Relaxed surfaces of Ta3Ge (P42/n)

Miller indices refer to the conventional cell with roughly a = 10.3 Å, c = 5.3 Å. A slab's termination, or an adsorbate's site, needn't be the most stable one. Unless it was free, the lattice is the bulk crystal's, which may come from another functional.

A (110) slab with H added as an adsorbate (Ge32HTa96), relaxed in r2SCAN with the first 64 atoms held:
129
Lattice="10.4971 0 0 0 14.502 0 0 0 27.9593" pbc="T T F"
Ge 0.286 5.532 6.398
Ge 5.534 5.532 6.398
Ge 4.963 12.783 6.398
Ge 10.212 12.783 6.398
Ta 4.099 3.374 6.542
Ta 9.347 3.374 6.542
Ta 1.15 10.625 6.542
Ta 6.398 10.625 6.542
Ta 2.87 5.888 6.633
Ta 8.119 5.888 6.633
Ta 2.378 13.139 6.633
Ta 7.627 13.139 6.633
Ta 0.078 0.856 6.969
Ta 5.326 0.856 6.969
Ge 2.678 1.232 6.967
Ge 7.926 1.232 6.967
Ta 5.171 8.107 6.969
Ta 10.419 8.107 6.969
Ge 2.571 8.483 6.967
Ge 7.82 8.483 6.967
Ta 1.476 3.51 7.751
Ta 6.724 3.51 7.751
Ta 3.773 10.761 7.751
Ta 9.021 10.761 7.751
Ta 1.45 6.489 8.875
Ta 6.699 6.489 8.875
Ta 3.798 13.74 8.875
Ta 9.047 13.74 8.875
Ta 4.192 4.963 8.964
Ta 9.441 4.963 8.964
Ta 1.056 12.214 8.964
Ta 6.305 12.214 8.964
Ta 4.058 2.237 9.205
Ta 9.306 2.237 9.205
Ta 1.191 9.488 9.205
Ta 6.439 9.488 9.205
Ta 1.382 0.739 9.328
Ta 6.63 0.739 9.328
Ta 3.867 7.99 9.328
Ta 9.115 7.99 9.328
Ta 1.493 3.735 10.48
Ta 6.741 3.735 10.48
Ta 3.756 10.986 10.48
Ta 9.004 10.986 10.48
Ge 2.834 5.988 11.013
Ge 8.083 5.988 11.013
Ge 2.414 13.239 11.013
Ge 7.663 13.239 11.013
Ge 0.162 1.699 11.481
Ge 5.41 1.699 11.481
Ta 0.189 6.325 11.492
Ta 5.438 6.325 11.492
Ge 5.087 8.95 11.481
Ge 10.335 8.95 11.481
Ta 5.059 13.576 11.492
Ta 10.308 13.576 11.492
Ta 2.772 1.217 11.803
Ta 8.02 1.217 11.803
Ta 2.477 8.468 11.803
Ta 7.726 8.468 11.803
Ta 4.02 3.818 11.999
Ta 9.269 3.818 11.999
Ta 1.229 11.069 11.999
Ta 6.477 11.069 11.999
Ta 1.224 3.436 13.457
Ta 6.473 3.434 13.462
Ta 4.023 10.687 13.459
Ta 9.27 10.684 13.456
Ta 2.472 6.036 13.658
Ta 7.722 6.034 13.657
Ta 2.775 13.285 13.657
Ta 8.023 13.291 13.662
Ta 5.053 0.923 13.97
Ta 10.3 0.921 13.964
Ge 5.083 5.555 13.979
Ge 10.331 5.554 13.978
Ta 0.19 8.178 13.967
Ta 5.436 8.181 13.967
Ge 0.164 12.801 13.976
Ge 5.415 12.808 13.977
Ge 2.407 1.266 14.443
Ge 7.656 1.265 14.448
Ge 2.832 8.517 14.444
Ge 8.084 8.516 14.447
Ta 3.749 3.517 14.977
Ta 9 3.518 14.978
Ta 1.503 10.772 14.985
Ta 6.743 10.771 14.968
Ta 3.86 6.515 16.132
Ta 9.112 6.513 16.132
Ta 1.383 13.765 16.124
Ta 6.627 13.773 16.144
Ta 1.182 5.014 16.254
Ta 6.432 5.015 16.257
Ta 4.082 12.275 16.26
Ta 9.3 12.274 16.252
Ta 1.047 2.288 16.492
Ta 6.29 2.28 16.499
Ta 4.182 9.542 16.49
Ta 9.447 9.545 16.496
Ta 3.792 0.767 16.581
Ta 9.043 0.759 16.58
Ta 1.447 8.01 16.583
Ta 6.694 8.016 16.581
Ta 3.761 3.737 17.702
Ta 9.013 3.74 17.707
Ta 1.495 10.978 17.718
Ta 6.752 10.977 17.673
Ge 2.567 6.013 18.492
Ge 7.815 6.02 18.493
Ta 5.167 6.395 18.484
Ta 10.411 6.389 18.496
Ge 2.676 13.285 18.453
Ge 7.925 13.264 18.479
Ta 0.078 13.644 18.482
Ta 5.333 13.678 18.62
Ta 2.372 1.363 18.823
Ta 7.612 1.363 18.825
Ta 2.857 8.599 18.833
Ta 8.11 8.619 18.817
Ta 1.142 3.878 18.92
Ta 6.396 3.878 18.918
Ta 9.354 11.132 18.92
Ta 4.128 11.175 18.923
Ge 5.513 8.978 19.03
Ge 4.948 1.739 19.073
Ge 10.205 1.717 19.053
Ge 0.277 8.963 19.059
H 5.03 12.469 20.063

A (110) slab with H added as an adsorbate (Ge32HTa96), relaxed in r2SCAN with the first 64 atoms held:
129
Lattice="10.4971 0 0 0 14.502 0 0 0 27.9593" pbc="T T F"
Ge 0.286 5.532 6.398
Ge 5.534 5.532 6.398
Ge 4.963 12.783 6.398
Ge 10.212 12.783 6.398
Ta 4.099 3.374 6.542
Ta 9.347 3.374 6.542
Ta 1.15 10.625 6.542
Ta 6.398 10.625 6.542
Ta 2.87 5.888 6.633
Ta 8.119 5.888 6.633
Ta 2.378 13.139 6.633
Ta 7.627 13.139 6.633
Ta 0.078 0.856 6.969
Ta 5.326 0.856 6.969
Ge 2.678 1.232 6.967
Ge 7.926 1.232 6.967
Ta 5.171 8.107 6.969
Ta 10.419 8.107 6.969
Ge 2.571 8.483 6.967
Ge 7.82 8.483 6.967
Ta 1.476 3.51 7.751
Ta 6.724 3.51 7.751
Ta 3.773 10.761 7.751
Ta 9.021 10.761 7.751
Ta 1.45 6.489 8.875
Ta 6.699 6.489 8.875
Ta 3.798 13.74 8.875
Ta 9.047 13.74 8.875
Ta 4.192 4.963 8.964
Ta 9.441 4.963 8.964
Ta 1.056 12.214 8.964
Ta 6.305 12.214 8.964
Ta 4.058 2.237 9.205
Ta 9.306 2.237 9.205
Ta 1.191 9.488 9.205
Ta 6.439 9.488 9.205
Ta 1.382 0.739 9.328
Ta 6.63 0.739 9.328
Ta 3.867 7.99 9.328
Ta 9.115 7.99 9.328
Ta 1.493 3.735 10.48
Ta 6.741 3.735 10.48
Ta 3.756 10.986 10.48
Ta 9.004 10.986 10.48
Ge 2.834 5.988 11.013
Ge 8.083 5.988 11.013
Ge 2.414 13.239 11.013
Ge 7.663 13.239 11.013
Ge 0.162 1.699 11.481
Ge 5.41 1.699 11.481
Ta 0.189 6.325 11.492
Ta 5.438 6.325 11.492
Ge 5.087 8.95 11.481
Ge 10.335 8.95 11.481
Ta 5.059 13.576 11.492
Ta 10.308 13.576 11.492
Ta 2.772 1.217 11.803
Ta 8.02 1.217 11.803
Ta 2.477 8.468 11.803
Ta 7.726 8.468 11.803
Ta 4.02 3.818 11.999
Ta 9.269 3.818 11.999
Ta 1.229 11.069 11.999
Ta 6.477 11.069 11.999
Ta 1.226 3.434 13.459
Ta 6.475 3.432 13.46
Ta 4.021 10.684 13.461
Ta 9.266 10.684 13.46
Ta 2.474 6.035 13.654
Ta 7.723 6.036 13.656
Ta 2.773 13.283 13.66
Ta 8.019 13.28 13.658
Ta 5.06 0.924 13.964
Ta 10.307 0.922 13.965
Ge 5.085 5.554 13.976
Ge 10.332 5.553 13.976
Ta 0.183 8.176 13.968
Ta 5.434 8.181 13.971
Ge 0.163 12.802 13.977
Ge 5.412 12.802 13.98
Ge 2.414 1.265 14.444
Ge 7.662 1.261 14.445
Ge 2.83 8.515 14.444
Ge 8.077 8.519 14.445
Ta 3.754 3.517 14.973
Ta 9.001 3.516 14.975
Ta 1.496 10.77 14.98
Ta 6.74 10.773 15
Ta 3.859 6.51 16.126
Ta 9.107 6.511 16.126
Ta 1.386 13.764 16.131
Ta 6.63 13.768 16.14
Ta 1.183 5.013 16.251
Ta 6.434 5.014 16.252
Ta 4.064 12.264 16.254
Ta 9.31 12.265 16.252
Ta 1.054 2.288 16.495
Ta 6.3 2.283 16.495
Ta 4.178 9.542 16.498
Ta 9.43 9.542 16.497
Ta 3.797 0.761 16.583
Ta 9.051 0.766 16.578
Ta 1.437 8.009 16.573
Ta 6.692 8.029 16.588
Ta 3.765 3.738 17.696
Ta 9.016 3.739 17.702
Ta 1.456 10.993 17.719
Ta 6.742 10.989 17.758
Ge 2.572 6.005 18.485
Ge 7.819 6.02 18.487
Ta 5.17 6.382 18.477
Ta 10.416 6.389 18.485
Ge 2.697 13.277 18.492
Ge 7.97 13.298 18.459
Ta 0.1 13.651 18.495
Ta 5.359 13.7 18.524
Ta 2.381 1.365 18.826
Ta 7.624 1.374 18.824
Ta 2.83 8.581 18.83
Ta 8.098 8.617 18.831
Ta 1.148 3.877 18.919
Ta 6.403 3.882 18.917
Ta 4.052 11.097 18.884
Ta 9.356 11.134 18.927
Ge 4.96 1.743 19.063
Ge 10.214 1.723 19.057
Ge 5.495 8.95 19.055
Ge 0.262 8.958 19.056
H 5.736 11.976 19.303

A (110) slab with S added as an adsorbate (Ge32STa96), relaxed in r2SCAN with the first 64 atoms held:
129
Lattice="10.4971 0 0 0 14.502 0 0 0 27.9593" pbc="T T F"
Ge 0.286 5.532 6.398
Ge 5.534 5.532 6.398
Ge 4.963 12.783 6.398
Ge 10.212 12.783 6.398
Ta 4.099 3.374 6.542
Ta 9.347 3.374 6.542
Ta 1.15 10.625 6.542
Ta 6.398 10.625 6.542
Ta 2.87 5.888 6.633
Ta 8.119 5.888 6.633
Ta 2.378 13.139 6.633
Ta 7.627 13.139 6.633
Ta 0.078 0.856 6.969
Ta 5.326 0.856 6.969
Ge 2.678 1.232 6.967
Ge 7.926 1.232 6.967
Ta 5.171 8.107 6.969
Ta 10.419 8.107 6.969
Ge 2.571 8.483 6.967
Ge 7.82 8.483 6.967
Ta 1.476 3.51 7.751
Ta 6.724 3.51 7.751
Ta 3.773 10.761 7.751
Ta 9.021 10.761 7.751
Ta 1.45 6.489 8.875
Ta 6.699 6.489 8.875
Ta 3.798 13.74 8.875
Ta 9.047 13.74 8.875
Ta 4.192 4.963 8.964
Ta 9.441 4.963 8.964
Ta 1.056 12.214 8.964
Ta 6.305 12.214 8.964
Ta 4.058 2.237 9.205
Ta 9.306 2.237 9.205
Ta 1.191 9.488 9.205
Ta 6.439 9.488 9.205
Ta 1.382 0.739 9.328
Ta 6.63 0.739 9.328
Ta 3.867 7.99 9.328
Ta 9.115 7.99 9.328
Ta 1.493 3.735 10.48
Ta 6.741 3.735 10.48
Ta 3.756 10.986 10.48
Ta 9.004 10.986 10.48
Ge 2.834 5.988 11.013
Ge 8.083 5.988 11.013
Ge 2.414 13.239 11.013
Ge 7.663 13.239 11.013
Ge 0.162 1.699 11.481
Ge 5.41 1.699 11.481
Ta 0.189 6.325 11.492
Ta 5.438 6.325 11.492
Ge 5.087 8.95 11.481
Ge 10.335 8.95 11.481
Ta 5.059 13.576 11.492
Ta 10.308 13.576 11.492
Ta 2.772 1.217 11.803
Ta 8.02 1.217 11.803
Ta 2.477 8.468 11.803
Ta 7.726 8.468 11.803
Ta 4.02 3.818 11.999
Ta 9.269 3.818 11.999
Ta 1.229 11.069 11.999
Ta 6.477 11.069 11.999
Ta 1.226 3.436 13.458
Ta 6.473 3.435 13.458
Ta 4.019 10.686 13.458
Ta 9.272 10.686 13.464
Ta 2.472 6.04 13.657
Ta 7.719 6.038 13.654
Ta 2.767 13.283 13.666
Ta 8.025 13.28 13.661
Ta 5.054 0.922 13.962
Ta 10.306 0.92 13.97
Ge 5.081 5.555 13.976
Ge 10.331 5.556 13.976
Ta 0.184 8.184 13.971
Ta 5.435 8.18 13.968
Ge 0.165 12.801 13.984
Ge 5.412 12.803 13.975
Ge 2.407 1.262 14.444
Ge 7.657 1.263 14.438
Ge 2.83 8.525 14.439
Ge 8.079 8.52 14.445
Ta 3.748 3.518 14.972
Ta 8.998 3.515 14.968
Ta 1.499 10.779 15.02
Ta 6.748 10.777 14.988
Ta 3.86 6.515 16.125
Ta 9.103 6.509 16.126
Ta 6.637 13.76 16.13
Ta 1.184 5.007 16.246
Ta 6.428 5.012 16.249
Ta 4.051 12.262 16.241
Ta 1.377 13.77 16.152
Ta 9.332 12.265 16.275
Ta 1.042 2.278 16.498
Ta 6.304 2.285 16.49
Ta 4.182 9.541 16.491
Ta 9.433 9.546 16.495
Ta 3.806 0.772 16.568
Ta 9.045 0.765 16.567
Ta 1.44 8.026 16.569
Ta 6.686 8.015 16.575
Ta 3.775 3.742 17.698
Ta 9 3.737 17.689
Ta 6.702 10.977 17.727
Ta 1.508 10.996 17.793
Ge 2.751 13.344 18.404
Ge 2.568 6.019 18.475
Ge 7.812 6 18.49
Ta 5.163 6.387 18.489
Ta 10.409 6.361 18.47
Ge 7.955 13.268 18.481
Ta 5.357 13.644 18.495
Ta 0.09 13.755 18.623
Ta 7.633 1.347 18.818
Ta 2.364 1.383 18.824
Ta 2.854 8.608 18.818
Ta 8.069 8.577 18.841
Ta 1.154 3.89 18.913
Ta 6.393 3.874 18.922
Ta 4.088 11.142 18.938
Ge 4.966 1.716 19.043
Ge 0.237 8.915 19.013
Ta 9.273 11.096 18.975
Ge 10.194 1.78 19.082
Ge 5.497 8.956 19.059
S 0.682 11.98 20.138

A (110) slab with S added as an adsorbate (Ge32STa96), relaxed in r2SCAN with the first 64 atoms held:
129
Lattice="10.4971 0 0 0 14.502 0 0 0 27.9593" pbc="T T F"
Ge 0.286 5.532 6.398
Ge 5.534 5.532 6.398
Ge 4.963 12.783 6.398
Ge 10.212 12.783 6.398
Ta 4.099 3.374 6.542
Ta 9.347 3.374 6.542
Ta 1.15 10.625 6.542
Ta 6.398 10.625 6.542
Ta 2.87 5.888 6.633
Ta 8.119 5.888 6.633
Ta 2.378 13.139 6.633
Ta 7.627 13.139 6.633
Ta 0.078 0.856 6.969
Ta 5.326 0.856 6.969
Ge 2.678 1.232 6.967
Ge 7.926 1.232 6.967
Ta 5.171 8.107 6.969
Ta 10.419 8.107 6.969
Ge 2.571 8.483 6.967
Ge 7.82 8.483 6.967
Ta 1.476 3.51 7.751
Ta 6.724 3.51 7.751
Ta 3.773 10.761 7.751
Ta 9.021 10.761 7.751
Ta 1.45 6.489 8.875
Ta 6.699 6.489 8.875
Ta 3.798 13.74 8.875
Ta 9.047 13.74 8.875
Ta 4.192 4.963 8.964
Ta 9.441 4.963 8.964
Ta 1.056 12.214 8.964
Ta 6.305 12.214 8.964
Ta 4.058 2.237 9.205
Ta 9.306 2.237 9.205
Ta 1.191 9.488 9.205
Ta 6.439 9.488 9.205
Ta 1.382 0.739 9.328
Ta 6.63 0.739 9.328
Ta 3.867 7.99 9.328
Ta 9.115 7.99 9.328
Ta 1.493 3.735 10.48
Ta 6.741 3.735 10.48
Ta 3.756 10.986 10.48
Ta 9.004 10.986 10.48
Ge 2.834 5.988 11.013
Ge 8.083 5.988 11.013
Ge 2.414 13.239 11.013
Ge 7.663 13.239 11.013
Ge 0.162 1.699 11.481
Ge 5.41 1.699 11.481
Ta 0.189 6.325 11.492
Ta 5.438 6.325 11.492
Ge 5.087 8.95 11.481
Ge 10.335 8.95 11.481
Ta 5.059 13.576 11.492
Ta 10.308 13.576 11.492
Ta 2.772 1.217 11.803
Ta 8.02 1.217 11.803
Ta 2.477 8.468 11.803
Ta 7.726 8.468 11.803
Ta 4.02 3.818 11.999
Ta 9.269 3.818 11.999
Ta 1.229 11.069 11.999
Ta 6.477 11.069 11.999
Ta 1.224 3.436 13.457
Ta 6.472 3.437 13.453
Ta 4.019 10.685 13.455
Ta 9.274 10.689 13.46
Ta 8.029 13.283 13.649
Ta 2.473 6.035 13.658
Ta 7.722 6.038 13.662
Ta 2.778 13.293 13.667
Ta 5.04 0.923 13.953
Ta 10.297 0.925 13.972
Ge 5.083 5.555 13.98
Ge 10.33 5.554 13.982
Ta 0.188 8.181 13.965
Ta 5.442 8.181 13.966
Ge 0.174 12.812 13.974
Ge 5.414 12.799 13.975
Ge 2.401 1.261 14.447
Ge 7.647 1.262 14.436
Ge 2.834 8.519 14.446
Ge 8.085 8.521 14.449
Ta 3.753 3.513 14.975
Ta 8.995 3.51 14.977
Ta 1.486 10.776 14.979
Ta 6.755 10.772 14.99
Ta 3.864 6.513 16.133
Ta 9.108 6.518 16.135
Ta 6.636 13.764 16.12
Ta 4.052 12.269 16.249
Ta 9.339 12.277 16.235
Ta 1.359 13.775 16.165
Ta 1.188 5.016 16.256
Ta 6.431 5.009 16.254
Ta 1.049 2.29 16.492
Ta 6.299 2.283 16.487
Ta 4.198 9.548 16.491
Ta 9.422 9.554 16.504
Ta 3.793 0.752 16.572
Ta 9.057 0.76 16.559
Ta 1.442 8.017 16.577
Ta 6.693 8.009 16.585
Ta 3.761 3.729 17.7
Ta 9.008 3.735 17.7
Ta 1.441 11.003 17.668
Ta 6.76 10.967 17.721
Ge 7.959 13.271 18.375
Ge 2.568 6.019 18.494
Ge 7.815 6.004 18.492
Ta 5.163 6.384 18.501
Ta 10.412 6.383 18.483
Ge 2.697 13.266 18.453
Ta 5.362 13.624 18.493
Ta 7.619 1.346 18.801
Ta 2.377 1.358 18.821
Ta 2.858 8.626 18.808
Ta 8.096 8.583 18.844
Ta 0.117 13.638 18.81
Ta 1.149 3.873 18.919
Ta 6.393 3.873 18.918
Ta 4.1 11.124 18.901
Ge 4.965 1.703 19.041
Ge 10.209 1.726 19.015
Ge 0.262 8.957 19.012
Ge 5.52 8.96 19.059
Ta 9.385 11.138 19.075
S 10.098 12.553 20.87
